Relaxed point defects in CdZn4Se4S (Imm2)

Each is one defect in a periodic cell, named by the atoms that it adds and removes. Nearby atoms may have rearranged, and its site needn't be the most stable one. Unless it was free, the lattice is the bulk crystal's, which may come from another functional.

Cd in place of one S atom (Cd6S4Se20Zn20, charge -2), relaxed in r2SCAN:
50
Lattice="-8.0588 0 5.7223 2.0147 10.0553 2.8611 -4.0294 0 -11.4445" pbc="T T T"
Se -3.946 2.066 -9.784
Zn -6.054 1.951 -8.552
S -6.022 0.01 -7.234
Se -6.136 3.929 -7.05
Se -1.976 7.986 -6.984
Cd -8.126 0.049 -5.79
Cd -3.969 0.036 -5.657
Zn -4.104 4.133 -5.723
Zn -8.081 4.101 -5.56
Zn -3.991 8.083 -5.615
Se -4.076 2.237 -4.234
Se -4.04 6.05 -4.233
Se -8.044 2.12 -4.124
Se -8.088 6.098 -4.141
Zn -1.915 2.124 -2.995
Zn -2.048 5.858 -2.837
Zn -6.025 6.05 -2.801
Zn -10.023 2.016 -2.679
Zn -6.017 2.001 -2.746
Zn -10.074 6.019 -2.679
S -9.991 0.029 -1.463
S -5.879 0.045 -1.531
Se -2.21 7.827 -1.468
Se -5.947 4.075 -1.379
Se -1.982 3.939 -1.32
Se -10.032 4.03 -1.261
Se -6.109 7.997 -1.304
Cd -0.521 0.101 -0.08
Cd -7.877 0.051 0.01
Zn -7.929 4.258 0.019
Zn 0.035 3.932 0.106
Zn -3.993 4.032 0.145
Zn -4.101 8.157 0.071
Zn -8.088 8.117 0.151
Cd 0.343 9.742 0.178
Zn -1.215 7.804 0.817
Se -3.987 1.96 1.441
Se -7.865 2.312 1.416
Se -0.006 5.835 1.63
Se -8.021 6.119 1.595
Se -4.024 6.082 1.551
Cd -1.302 9.75 2.607
Zn -5.947 1.975 2.909
Zn -6.02 6.027 3.04
Zn -2.036 5.954 3.066
S -6.174 0.065 4.232
Se -6.015 3.981 4.409
Se -2.025 7.908 4.542
Se -6.039 8.003 4.477
Zn -4.045 8.148 5.859

Cd in place of one S atom (Cd6S4Se20Zn20, charge +1, atomic moments summing to 0.5 μB), relaxed in r2SCAN:
50
Lattice="-8.0588 0 5.7223 2.0147 10.0553 2.8611 -4.0294 0 -11.4445" pbc="T T T"
Se -4.024 2.137 -9.841
Zn -6.085 1.968 -8.524
Se -2.053 7.994 -7.087
Se -6.074 3.935 -7.047
Cd -4.039 0.034 -5.787
Cd -11.91 0.114 -5.75
Zn -4.063 4.066 -5.661
Zn -4.042 8.068 -5.661
Zn -8.071 4.068 -5.631
S -4.034 10.046 -4.448
Se -8.064 2.112 -4.173
Se -8.085 6.042 -4.187
Se -4.075 6.051 -4.239
Se -4.025 2.099 -4.133
Zn -1.951 2.453 -2.967
Cd -6.001 10.051 -2.863
Zn -10.058 2.03 -2.76
Zn -10.056 5.994 -2.751
Zn -6.067 5.988 -2.798
Zn -2.077 6.008 -2.845
Zn -6.084 2.007 -2.747
S -10.119 0.005 -1.608
Se -2.14 7.954 -1.367
Se -10.087 4.01 -1.311
Se -6.054 4.013 -1.344
Se -2.029 4.104 -1.269
Se -6.093 7.929 -1.327
Zn -0.162 7.626 -0.086
Zn -8.058 4.13 0.05
Zn -8.114 8.064 0.046
Zn 0.039 4.023 0.087
Zn -4.094 4.086 0.11
Zn -4.12 8.034 0.098
Cd 0.008 10.051 1.151
S -4.175 10.043 1.268
Se -8.009 2.138 1.508
Se -4.027 2.059 1.463
Se -8.092 6.085 1.528
Se -0.028 5.966 1.597
Se -4.068 6.062 1.559
Cd -2.213 9.924 2.822
Cd -6.164 10.042 2.837
Zn -5.993 2.007 2.931
Zn -6.086 6.001 2.949
Zn -2.075 5.923 2.978
S -5.936 0.005 4.103
Se -6.042 4.001 4.371
Se -2.056 7.879 4.432
Se -6.117 7.966 4.475
Zn -4.049 8.033 5.847

Cd in place of one S atom (Cd6S4Se20Zn20, charge +3, atomic moments summing to 0.5 μB), relaxed in r2SCAN:
50
Lattice="-8.0588 0 5.7223 2.0147 10.0553 2.8611 -4.0294 0 -11.4445" pbc="T T T"
Se -4.05 2.128 -9.875
Zn -6.045 1.99 -8.477
Se -6.041 3.966 -7.029
Se -2.04 7.877 -7.013
Cd -4.016 0.022 -5.915
Zn -4.015 4.2 -5.729
Zn -8.041 4.081 -5.618
Zn -4.032 8.052 -5.615
S -4.061 10.047 -4.457
Se -8.077 2.103 -4.192
Se -4.061 2.104 -4.196
Se -8.041 6.04 -4.168
Se -4.03 6.059 -4.165
Zn -1.959 2.526 -3.041
Zn -1.991 5.943 -2.858
Cd -6.042 10.054 -2.902
Zn -10.068 2.032 -2.784
Zn -6.139 2.063 -2.762
Zn -10.016 5.936 -2.774
Zn -6.047 5.971 -2.76
Cd -9.698 10.029 -2.613
Cd -3.364 0.031 -2.461
S -6.001 0 -1.584
Se -10.049 3.979 -1.309
Se -6.047 4 -1.318
Se -2.008 4.08 -1.268
Se -6.069 7.944 -1.332
Se -2.05 7.991 -1.32
Zn 0.049 7.538 -0.175
Cd -8.142 0.006 -0.036
Zn -8.042 4.112 0.086
Zn -4.071 4.12 0.078
Zn 0.052 4.053 0.094
Zn -8.065 8.014 0.074
Zn -4.134 7.996 0.101
S -8.031 10.049 1.222
Se -7.999 2.108 1.534
Se -4.025 6.062 1.548
Se -4.027 2.196 1.588
Se 0.006 5.997 1.599
Se -8.027 6.065 1.554
Zn -2.044 5.922 2.948
Zn -6.032 2.049 3.013
Zn -6.02 5.956 2.953
Cd -2.341 10.048 3.235
Se -6.026 4.016 4.425
Se -5.992 7.961 4.393
Se -2.015 7.85 4.453
Zn -4.022 8.007 5.869
S -4.045 10.054 6.979

Cd in place of one S atom (Cd6S4Se20Zn20, charge -1, atomic moments summing to 0.5 μB), loosely relaxed in r2SCAN:
50
Lattice="-8.0588 0 5.7223 2.0147 10.0553 2.8611 -4.0294 0 -11.4445" pbc="T T T"
Se -3.961 2.068 -9.831
Zn -6.046 1.953 -8.554
S -6.009 0.002 -7.264
Se -6.101 3.899 -7.019
Se -2.023 7.993 -7.027
Cd -8.049 0.042 -5.753
Cd -3.997 0.062 -5.692
Zn -4.058 4.101 -5.671
Zn -8.086 4.101 -5.582
Zn -4.025 8.07 -5.626
Se -4.016 2.194 -4.167
Se -8.086 6.095 -4.164
Se -4.038 6.06 -4.217
Se -8.043 2.129 -4.138
Zn -1.868 2.163 -2.884
Zn -6.027 2.028 -2.751
Zn -2.035 5.939 -2.818
Zn -6.042 6.022 -2.802
Zn -10.025 2.004 -2.712
Zn -10.064 6.012 -2.71
S -6.016 0.048 -1.556
S -10.035 0.02 -1.501
Se -5.963 4.063 -1.352
Se -2.148 7.897 -1.402
Se -10.044 4.019 -1.287
Se -1.969 4.018 -1.307
Se -6.112 7.975 -1.319
Cd -0.21 0.096 -0.108
Cd -7.978 0.02 0.022
Zn -7.971 4.213 0.027
Zn 0.062 3.952 0.071
Zn -3.986 4.056 0.137
Zn -8.109 8.115 0.104
Zn -4.113 8.141 0.056
Cd 0.404 9.767 0.453
Zn -1.181 7.774 0.872
Se -3.928 1.932 1.364
Se -7.888 2.269 1.441
Se -0.014 5.821 1.636
Se -8.04 6.124 1.562
Se -4.026 6.092 1.567
Cd -1.633 9.748 2.546
Zn -5.902 1.977 2.849
Zn -6.052 6.066 3.027
Zn -2.041 5.911 3.086
S -6.022 0.075 4.179
Se -5.998 3.988 4.357
Se -2.048 7.896 4.519
Se -6.132 8.028 4.541
Zn -4.072 8.134 5.844

Cd in place of one Se atom (Cd6S5Se19Zn20, charge +4), relaxed in r2SCAN:
50
Lattice="-8.0588 0 5.7223 2.0147 10.0553 2.8611 -4.0294 0 -11.4445" pbc="T T T"
Se -4.023 2.186 -9.818
Zn -6.082 1.953 -8.509
Se -6.034 3.898 -7.005
Se -1.995 7.923 -7.042
Cd -11.857 0.164 -5.694
Zn -8.063 3.981 -5.602
Zn -4.028 4.053 -5.599
Zn -4.061 7.982 -5.475
S -4.038 10.023 -4.475
Se -8.057 2.069 -4.171
Se -4.055 2.054 -4.201
Se -7.982 6.031 -4.236
Se -4.004 5.995 -4.16
Zn -2.05 2.18 -2.906
Cd -5.982 10.035 -2.868
Cd -2.064 10.021 -2.927
Zn -10.013 1.962 -2.781
Zn -6.05 2.019 -2.8
Zn -1.971 5.955 -2.802
Zn -5.984 5.923 -2.745
Zn -9.455 5.841 -2.407
S -6.108 0.003 -1.639
Se -10.067 3.895 -1.268
Se -6.051 3.958 -1.325
Se -2.058 4.004 -1.323
Se -6.016 7.906 -1.348
Se -2.047 7.895 -1.324
Zn -0.004 8.562 -0.406
Zn 0.007 3.623 -0.248
Cd -8.077 0.035 -0.078
Cd -4.248 0.187 -0.058
Zn -8.019 3.991 0.11
Zn -4.077 4.061 0.085
Zn -4.042 8.079 0.071
Zn -7.81 8.055 0.222
S -8.097 10.037 1.285
S 0.021 10.036 1.347
Se -8.084 6.019 1.487
Se -4.081 6.062 1.487
Se -8.047 2.057 1.585
Se -4.027 2.147 1.567
Cd -0.018 7.964 2.791
Zn -6.027 2.009 2.935
Zn -6.115 5.931 2.871
Zn -2.615 5.845 3.303
S -5.964 0.013 4.134
Se -6.026 7.911 4.345
Se -6.001 4.007 4.374
Se -2.062 7.937 4.4
Zn -4.26 8.085 5.961

Cd in place of one Se atom (Cd6S5Se19Zn20, charge -2), loosely relaxed in r2SCAN:
50
Lattice="-8.0588 0 5.7223 2.0147 10.0553 2.8611 -4.0294 0 -11.4445" pbc="T T T"
Cd -4.044 2.175 -9.473
Zn -6.187 1.729 -8.436
Se -2.053 8.257 -7.145
Se -6.098 3.937 -7.008
Zn -4.049 4.097 -5.678
Zn -4.006 8.088 -5.675
Cd -8.248 0.001 -5.591
Zn -8.031 4.14 -5.565
Se -4.033 2.098 -4.258
Se -4.052 6.073 -4.214
S -4.213 9.882 -4.219
Se -7.956 2.155 -4.125
Se -8.083 6.106 -4.115
Cd -2.011 10.044 -2.979
Zn -2.082 1.944 -2.838
Zn -5.969 1.983 -2.772
Zn -6.043 5.981 -2.759
Zn -2.054 5.953 -2.799
Zn -9.929 2.221 -2.671
Zn -10.14 6.14 -2.709
S -9.994 0.058 -1.534
Se -2.028 3.965 -1.398
Se -6.024 3.99 -1.302
Se -2.015 7.916 -1.343
Se -9.975 4.202 -1.182
Se -6.088 7.897 -1.239
Cd -0.159 0.722 -0.296
Zn 0.168 3.471 -0.252
Zn -3.993 4.053 0.079
Zn -0.019 7.832 0.11
Zn -8.162 8.145 0.071
Zn -4.017 8.067 0.06
Zn -7.996 4.173 0.192
S -0.093 9.932 1.143
S -4.024 10.039 1.3
Se -4.099 2.06 1.492
Se 0.036 5.772 1.468
Se -3.958 6.065 1.494
Se -8.081 2.127 1.556
Se -8.047 6.172 1.587
Cd -1.973 10.01 2.816
Zn -6.035 1.971 2.901
Zn -1.936 5.858 2.923
Zn -5.97 6.059 2.9
Cd -6.021 10.021 2.888
Se -5.875 4.041 4.256
Se -1.989 7.872 4.361
Se -6.009 7.917 4.469
Zn -3.962 8.044 5.818
S -4.044 10.042 6.984

Cd in place of one Se atom (Cd6S5Se19Zn20, charge -4), loosely relaxed in r2SCAN:
50
Lattice="-8.0588 0 5.7223 2.0147 10.0553 2.8611 -4.0294 0 -11.4445" pbc="T T T"
Zn -5.796 1.133 -9.029
Cd -3.968 2.96 -8.883
Se -6.066 4.107 -6.999
Se -2.052 7.991 -6.974
Cd -4.115 0.058 -5.852
Zn -4.026 4.174 -5.671
Cd -8.418 0.133 -5.604
Zn -8.017 4.19 -5.577
Zn -4.04 8.042 -5.584
Se -4.002 2.145 -4.235
S -4.285 9.898 -4.21
Se -7.979 2.26 -4.073
Se -4.073 6.075 -4.126
Se -8.087 6.17 -4.11
Zn -10.284 1.053 -3.494
Zn -2.021 2.032 -2.805
Zn -5.972 2.064 -2.794
Zn -6.083 6.031 -2.718
Zn -2.055 6.028 -2.733
Zn -10.149 6.054 -2.666
S -6.005 0.049 -1.561
S -1.953 0.071 -1.612
Se -2.038 4.044 -1.378
Se -10.044 4.049 -1.276
Se -6.023 4.039 -1.28
Se -2.008 8.015 -1.312
Se -6.088 7.968 -1.231
Cd -3.919 0.108 -0.061
Cd -7.993 0.009 0.035
Zn 0.054 3.483 0.019
Zn -8.086 4.127 0.102
Zn -3.983 4.114 0.098
Zn -4.018 8.114 0.073
Zn 0.016 8.132 0.142
Zn -8.148 7.957 0.162
Cd -0.07 0.799 0.365
S -8.002 9.891 1.442
Se -8.038 2.153 1.547
Se -3.957 6.132 1.525
Se 0.027 6.123 1.487
Se -4.029 2.169 1.553
Se -8.044 6.027 1.642
Zn -5.995 2.03 2.946
Zn -5.96 6.003 2.948
Zn -1.907 6.031 2.967
S -6.18 0.033 4.077
Se -5.943 4.053 4.358
Se -6.007 7.936 4.429
Se -1.997 8.025 4.385
Zn -3.986 8.127 5.804

Cd in place of one Se atom (Cd6S5Se19Zn20, charge +3, atomic moments summing to 0.5 μB), relaxed in r2SCAN:
50
Lattice="-8.0588 0 5.7223 2.0147 10.0553 2.8611 -4.0294 0 -11.4445" pbc="T T T"
Se -4.028 2.178 -9.838
Zn -6.082 1.973 -8.504
Se -6.024 3.929 -6.998
Se -2.029 7.974 -7.042
Cd -4.061 0 -5.768
Cd -11.971 0.117 -5.723
Zn -8.056 4.011 -5.587
Zn -4.014 4.079 -5.574
Zn -4.036 8.03 -5.527
S -4.037 10.05 -4.447
Se -8.05 2.085 -4.158
Se -4.039 2.082 -4.175
Se -4.006 6.045 -4.162
Se -7.99 6.061 -4.223
Cd -6.012 10.048 -2.871
Zn -10.03 1.971 -2.785
Zn -6.039 2.015 -2.777
Zn -2.043 2.049 -2.815
Zn -1.983 5.968 -2.792
Zn -5.989 5.944 -2.741
Zn -9.579 5.897 -2.473
S -6.076 0.012 -1.595
Se -10.076 3.927 -1.284
Se -6.047 3.975 -1.31
Se -2.06 4.001 -1.334
Se -6.035 7.927 -1.333
Se -2.049 7.919 -1.318
Zn -0.005 8.428 -0.275
Zn -0.004 3.68 -0.219
Cd -8.07 0.03 -0.056
Cd -4.146 0.122 -0.043
Zn -8.037 4.028 0.115
Zn -4.059 4.062 0.103
Zn -7.936 8.073 0.147
Zn -4.054 8.096 0.083
S -8.086 10.051 1.293
S 0.01 10.04 1.361
Se -8.082 6.049 1.504
Se -4.07 6.075 1.503
Se -8.066 2.083 1.584
Se -4.032 2.137 1.568
Cd 0.001 7.393 2.465
Zn -6.039 2.007 2.935
Zn -6.105 5.956 2.896
Zn -2.508 5.892 3.258
S -6.001 0.022 4.151
Se -6.005 4.013 4.385
Se -6.021 7.922 4.373
Se -2.003 7.976 4.399
Zn -4.127 8.102 5.879

Cd in place of one Se atom (Cd6S5Se19Zn20, charge -1, atomic moments summing to 0.5 μB), relaxed in r2SCAN:
50
Lattice="-8.0588 0 5.7223 2.0147 10.0553 2.8611 -4.0294 0 -11.4445" pbc="T T T"
Cd -4.033 2.254 -9.54
Zn -6.143 1.936 -8.249
Se -2.039 8.277 -7.164
Se -6.128 4.024 -6.922
Zn -4 8.119 -5.703
Cd -8.185 0.004 -5.635
Zn -4.04 4.12 -5.622
Zn -8.132 4.122 -5.53
S -4.139 9.962 -4.276
Se -4.073 2.098 -4.242
Se -4.048 6.123 -4.213
Se -8.076 2.134 -4.095
Se -8.091 6.102 -4.104
Zn -2.089 1.902 -2.86
Cd -2.012 10.014 -2.909
Zn -6.035 1.991 -2.775
Zn -6.04 5.988 -2.758
Zn -2.037 5.99 -2.827
Zn -10.155 6.143 -2.723
Zn -9.99 2.086 -2.502
Se -2.093 3.966 -1.478
Se -6.025 3.991 -1.309
Se -6.068 7.92 -1.263
Se -2.008 7.899 -1.309
Se -10.01 4.181 -1.193
Zn 0.033 3.429 -0.414
Zn -8.143 8.128 0.037
Zn -3.996 4.06 0.08
Zn -0.007 7.817 0.122
Zn -4.02 8.063 0.072
Zn -8.001 4.139 0.166
S -0.044 9.924 1.168
S -4.011 10.047 1.298
S -7.983 10.038 1.394
Se -3.962 2.079 1.512
Se 0.019 5.734 1.476
Se -8.052 6.149 1.542
Se -3.981 6.059 1.501
Se -8.055 2.113 1.558
Cd -1.957 10.033 2.807
Zn -5.962 1.967 2.857
Zn -1.956 5.891 2.915
Zn -6.001 6.038 2.892
Cd -5.974 10.005 2.909
Se -5.93 4.01 4.252
Se -1.987 7.896 4.35
Se -6.015 7.891 4.463
Cd -8.095 0.651 5.391
Zn -3.965 8.011 5.799
S -3.973 10.035 6.932

Cd in place of one Se atom (Cd6S5Se19Zn20, charge -3, atomic moments summing to 0.5 μB), relaxed in r2SCAN:
50
Lattice="-8.0588 0 5.7223 2.0147 10.0553 2.8611 -4.0294 0 -11.4445" pbc="T T T"
Cd -4.063 0.485 -10.84
Zn -5.978 1.223 -9.088
Cd -3.977 2.853 -9.111
Se -6.038 4.041 -7.075
Se -2.036 7.885 -6.953
Cd -4.063 0.097 -5.855
Cd -8.268 0.059 -5.713
Zn -4.029 4.136 -5.686
Zn -7.991 4.165 -5.641
Zn -4.037 7.983 -5.582
S -4.188 9.904 -4.299
Se -3.98 2.146 -4.193
Se -7.898 2.19 -4.166
Se -4.054 6.031 -4.122
Se -8.082 6.12 -4.141
Zn -10.093 1.138 -3.527
Zn -5.956 2.031 -2.766
Zn -2.001 2.069 -2.756
Zn -10.128 5.979 -2.711
Zn -6.077 5.996 -2.738
Zn -2.034 6.031 -2.718
S -5.997 0.02 -1.559
S -1.891 0.155 -1.504
Se -10.091 3.951 -1.361
Se -6.034 4.018 -1.289
Se -2.004 4.067 -1.301
Se -6.08 7.952 -1.261
Se -1.996 8.051 -1.322
Cd -7.999 0.011 0.02
Cd -3.934 0.07 -0.041
Zn -8.129 4.109 0.055
Zn -4.008 4.11 0.123
Zn -4.019 8.096 0.061
Zn 0.022 8.288 0.121
Zn 0.035 4.121 0.192
Zn -8.117 7.963 0.162
S -7.981 9.932 1.377
Se -8.075 2.152 1.537
Se -3.992 6.124 1.541
Se 0.004 6.324 1.522
Se -4.154 2.151 1.574
Se -8.058 6.01 1.616
Zn -6.111 2.001 3.005
Zn -6.003 5.987 2.962
Zn -1.953 6.026 2.978
S -6.22 0.022 4.18
Se -6.011 4.043 4.413
Se -6.025 7.95 4.427
Se -2.021 8.005 4.43
Zn -4.026 8.136 5.838

Zn in place of one S atom (Cd5S4Se20Zn21, charge +2), loosely relaxed in r2SCAN:
50
Lattice="-8.0588 0 5.7223 2.0147 10.0553 2.8611 -4.0294 0 -11.4445" pbc="T T T"
Se -4.061 2.134 -9.872
Zn -6.081 1.991 -8.481
Se -6.048 3.97 -7.032
Se -2.043 7.886 -7.014
Cd -4.023 0 -5.864
Cd -8.05 0 -5.759
Zn -4.032 4.132 -5.684
Zn -8.053 4.076 -5.622
Zn -4.06 8.046 -5.627
S -4.05 10.043 -4.453
Se -8.08 2.105 -4.184
Se -4.062 2.077 -4.174
Se -8.05 6.057 -4.189
Se -4.046 6.051 -4.182
Zn -1.996 2.37 -2.911
Zn -10.076 2.03 -2.773
Zn -6.117 2.017 -2.752
Zn -10.035 5.944 -2.783
Zn -6.055 5.968 -2.762
Zn -2.027 5.958 -2.824
Cd -9.733 10.041 -2.629
Zn -3.162 0.026 -2.501
Se -10.064 3.987 -1.305
Se -6.057 3.992 -1.318
Se -2.032 4.068 -1.256
Se -6.069 7.942 -1.327
Se -2.049 7.982 -1.306
Cd -8.095 0.009 -0.051
Zn 0.022 7.748 -0.028
Zn -8.05 4.102 0.097
Zn -4.091 4.098 0.119
Zn 0.043 4.063 0.079
Zn -8.065 8.025 0.085
Zn -4.108 8.032 0.106
S -8.049 10.054 1.243
S -4.008 10.051 1.29
Se -4.038 2.115 1.543
Se -8.051 2.105 1.554
Se -0.004 6.013 1.585
Se -8.058 6.064 1.56
Se -4.046 6.069 1.561
Cd -1.989 10.046 2.903
Zn -6.042 2.025 2.966
Zn -2.05 5.943 2.967
Zn -6.052 5.98 2.969
S -6.061 0.002 4.128
Se -6.031 4.002 4.399
Se -2.016 7.921 4.4
Se -6.035 7.975 4.42
Zn -4.02 8.037 5.825

Zn in place of one S atom (Cd5S4Se20Zn21, charge +4), relaxed in r2SCAN:
50
Lattice="-8.0588 0 5.7223 2.0147 10.0553 2.8611 -4.0294 0 -11.4445" pbc="T T T"
Se -4.031 2.111 -9.868
Zn -6.018 1.974 -8.473
Se -6.037 3.953 -7.035
Se -2.002 7.868 -6.998
Cd -3.948 0.031 -6.026
Cd -8.037 0.006 -5.765
Zn -4.02 4.314 -5.824
Zn -8.021 4.105 -5.612
Zn -3.988 8.066 -5.614
S -4.038 10.043 -4.441
Se -8.061 2.113 -4.207
Se -4.011 2.095 -4.15
Se -4.03 6.065 -4.171
Se -8.023 6.036 -4.148
Zn -4.343 0.038 -3.065
Zn -1.92 2.598 -3.054
Zn -2.002 5.877 -2.917
Zn -10.046 2.054 -2.801
Zn -9.987 5.932 -2.753
Zn -6.037 5.983 -2.757
Zn -6.221 2.173 -2.707
Cd -9.62 10.013 -2.584
Se -10.027 3.969 -1.291
Se -6.029 4.05 -1.274
Se -6.029 7.953 -1.339
Se -1.985 8.009 -1.271
Se -1.98 4.106 -1.246
Zn 0.108 7.472 -0.178
Cd -8.279 0.009 0.101
Zn -8.033 4.129 0.108
Zn -4.041 4.09 0.093
Zn 0.079 4.05 0.128
Zn -8.021 7.996 0.06
Zn -4.174 7.885 0.154
S -7.958 10.052 1.177
S -4.007 10.052 1.311
Se -7.954 2.132 1.565
Se -3.987 2.177 1.586
Se -4.005 6.006 1.588
Se 0.036 5.992 1.628
Se -8.013 6.082 1.577
Zn -5.97 2.059 3.037
Zn -6.008 5.936 2.973
Zn -2.018 5.916 2.964
Cd -2.444 10.029 3.307
Se -6.01 4.014 4.448
Se -5.941 7.937 4.416
Se -1.976 7.831 4.469
Zn -3.971 7.995 5.899
S -4.013 10.053 6.976

Zn in place of one S atom (Cd5S4Se20Zn21, charge -2), relaxed in r2SCAN:
50
Lattice="-8.0588 0 5.7223 2.0147 10.0553 2.8611 -4.0294 0 -11.4445" pbc="T T T"
Se -3.946 2.153 -9.734
Zn -6.076 1.969 -8.521
Se -6.115 3.936 -7.025
Se -2.015 8.046 -7.036
Cd -8.187 0.014 -5.802
Cd -4.011 0.06 -5.691
Zn -4.081 4.063 -5.675
Zn -4.03 8.082 -5.66
Zn -8.074 4.065 -5.545
S -4.056 10.054 -4.389
Se -4.056 6.05 -4.265
Se -3.944 2.182 -4.165
Se -7.988 2.069 -4.11
Se -8.107 6.071 -4.131
Zn -2.059 5.91 -2.876
Zn -1.654 2.179 -2.837
Zn -6.025 6.025 -2.805
Zn -5.922 1.915 -2.739
Zn -9.98 2.007 -2.679
Zn -10.107 6.045 -2.694
Zn -1.994 0.019 -2.242
S -10.013 0.009 -1.482
Se -2.246 7.859 -1.494
Se -5.94 4.029 -1.404
Se -10.037 4.04 -1.282
Se -1.953 4.067 -1.302
Se -6.097 7.973 -1.307
Cd -0.616 0.294 -0.054
Zn -7.934 4.221 -0.007
Zn -3.992 3.996 0.123
Zn 0.039 4.023 0.145
Zn -8.113 8.098 0.106
Zn -4.079 8.102 0.101
Zn -0.461 7.891 0.162
Se -7.823 2.255 1.368
S -3.836 10.013 1.391
Se -3.993 1.966 1.472
Se -4.037 6.04 1.526
Se -0.049 5.965 1.608
Se -8.027 6.095 1.557
Cd -1.37 9.615 2.736
Zn -5.947 1.962 2.927
Cd -5.912 10.02 2.887
Zn -2.074 5.938 3.016
Zn -6.005 5.993 3.007
S -6.256 0.051 4.241
Se -6.022 3.967 4.426
Se -6.181 7.923 4.475
Se -2.135 7.843 4.563
Zn -4.195 8.12 5.883

Zn in place of one S atom (Cd5S4Se20Zn21, charge -4), loosely relaxed in r2SCAN:
50
Lattice="-8.0588 0 5.7223 2.0147 10.0553 2.8611 -4.0294 0 -11.4445" pbc="T T T"
Se -4.038 1.886 -9.962
Zn -6.019 2.013 -8.558
S -6.052 0.033 -7.294
Se -6.134 4.036 -7.105
Se -1.996 7.994 -7.064
Cd -8.146 0.025 -5.831
Cd -4.063 0.072 -5.663
Zn -4.136 4.179 -5.708
Zn -3.993 8.101 -5.684
Zn -8.094 4.064 -5.607
Se -8.102 2.099 -4.156
Se -4.094 2.291 -4.248
Se -4.041 6.117 -4.214
Se -8.104 6.05 -4.15
Zn -10.17 1.979 -2.776
Zn -6.034 1.965 -2.806
Zn -6.046 6.028 -2.794
Zn -2.039 6.069 -2.777
Zn -10.085 5.96 -2.652
Zn -1.916 1.943 -2.618
S -6.079 0.048 -1.518
Se -6.008 4.025 -1.376
Se -10.074 3.96 -1.273
Se -1.995 4.077 -1.347
Se -6.069 7.985 -1.319
Se -1.993 7.975 -1.307
Cd -3.605 0.097 0.025
Zn -4.011 8.191 0.046
Zn -0.043 3.894 0.138
Zn -7.998 4.092 0.061
Zn -3.992 4.074 0.064
Zn -8.111 8.06 0.09
Zn 0.495 7.94 0.514
Zn -0.745 9.885 0.536
S -8.101 10.043 1.328
Se -3.997 6.105 1.449
Se -8.024 2.174 1.503
Se -8.041 6.052 1.537
Se -4.095 2.218 1.648
Se 0.019 5.797 1.63
Cd 1.222 9.948 2.272
Zn -5.975 5.898 2.886
Zn -2.039 6.063 2.946
Cd -6.064 10.05 2.872
Zn -6.104 1.953 2.982
Se -5.947 7.824 4.318
Se -6.084 3.971 4.428
Se -2.046 7.929 4.496
Zn -4.043 8.089 5.832
S -4.167 10.05 7.062

Zn in place of one S atom (Cd5S4Se20Zn21, charge +3, atomic moments summing to 0.5 μB), relaxed in r2SCAN:
50
Lattice="-8.0588 0 5.7223 2.0147 10.0553 2.8611 -4.0294 0 -11.4445" pbc="T T T"
Se -4.039 2.133 -9.871
Zn -6.047 1.988 -8.49
Se -6.036 3.955 -7.025
Se -2.033 7.875 -7.006
Cd -3.995 0.02 -5.94
Cd -8.038 0 -5.76
Zn -4.013 4.2 -5.734
Zn -8.04 4.095 -5.623
Zn -4.038 8.045 -5.618
S -4.047 10.045 -4.459
Se -8.083 2.114 -4.202
Se -4.058 2.054 -4.154
Se -8.033 6.053 -4.175
Se -4.03 6.051 -4.162
Zn -1.984 2.465 -2.982
Zn -1.995 5.935 -2.856
Zn -10.061 2.038 -2.779
Zn -10.007 5.937 -2.772
Zn -6.05 5.959 -2.759
Zn -6.174 2.088 -2.75
Zn -3.753 0.032 -2.63
Cd -9.673 10.03 -2.597
S -6.012 0.001 -1.602
Se -10.04 3.978 -1.296
Se -6.047 4.006 -1.296
Se -2.008 4.085 -1.258
Se -6.071 7.937 -1.338
Se -2.04 8.035 -1.28
Zn 0.043 7.602 -0.126
Cd -8.141 0.012 0.005
Zn -8.041 4.117 0.112
Zn -4.064 4.101 0.105
Zn 0.061 4.061 0.094
Zn -8.058 8.015 0.08
Zn -4.16 7.971 0.114
S -8.002 10.052 1.223
Se -8.02 2.113 1.562
Se -4.02 2.147 1.562
Se -4.018 6.05 1.566
Se 0.015 6.005 1.603
Se -8.026 6.079 1.573
Zn -6.019 2.031 2.995
Zn -2.027 5.925 2.972
Zn -6.018 5.963 2.969
Cd -2.109 10.042 3.042
S -6.045 -0.001 4.129
Se -6.019 4.004 4.415
Se -2.005 7.886 4.428
Se -5.999 7.964 4.413
Zn -4.006 8.028 5.854

Zn in place of one S atom (Cd5S4Se20Zn21, charge -1, atomic moments summing to 0.5 μB), relaxed in r2SCAN:
50
Lattice="-8.0588 0 5.7223 2.0147 10.0553 2.8611 -4.0294 0 -11.4445" pbc="T T T"
Se -3.942 2.122 -9.8
Zn -6.066 1.936 -8.583
Se -6.101 3.893 -7.049
Se -2.037 8.002 -7.031
Cd -8.006 0.026 -5.735
Cd -4.004 0.059 -5.713
Zn -4.071 4.063 -5.675
Zn -4.061 8.064 -5.653
Zn -8.082 4.077 -5.6
S -3.991 10.045 -4.427
Se -3.973 2.164 -4.157
Se -4.05 6.05 -4.236
Se -8.102 6.075 -4.173
Se -8.01 2.117 -4.125
Zn -1.811 2.177 -2.865
Zn -6.051 6.007 -2.812
Zn -2.047 5.961 -2.817
Zn -9.999 2.026 -2.696
Zn -5.978 1.983 -2.741
Zn -10.094 6.017 -2.722
Zn -1.7 0.046 -1.927
S -10.035 0.021 -1.511
Se -5.974 4.041 -1.364
Se -2.196 7.919 -1.391
Se -10.043 4.035 -1.279
Se -1.983 4.063 -1.303
Se -6.131 7.952 -1.326
Cd -0.012 0.142 -0.069
Zn -7.969 4.211 0.036
Zn -4.007 4.023 0.137
Zn 0.049 3.984 0.072
Zn -8.121 8.103 0.109
Zn -4.151 8.063 0.084
Zn -0.642 7.936 0.476
Se -3.928 1.886 1.321
S -4.057 10.037 1.322
Se -7.884 2.251 1.435
Se -0.044 5.889 1.609
Se -8.05 6.124 1.572
Se -4.093 6.057 1.589
Cd -1.749 9.536 2.44
Zn -5.879 1.98 2.825
Cd -6.02 10.042 2.942
Zn -2.073 5.904 3.02
Zn -6.09 6.099 3.088
S -5.941 0.062 4.147
Se -6.008 3.98 4.357
Se -2.102 7.871 4.481
Se -6.281 8.045 4.646
Zn -4.141 8.116 5.844
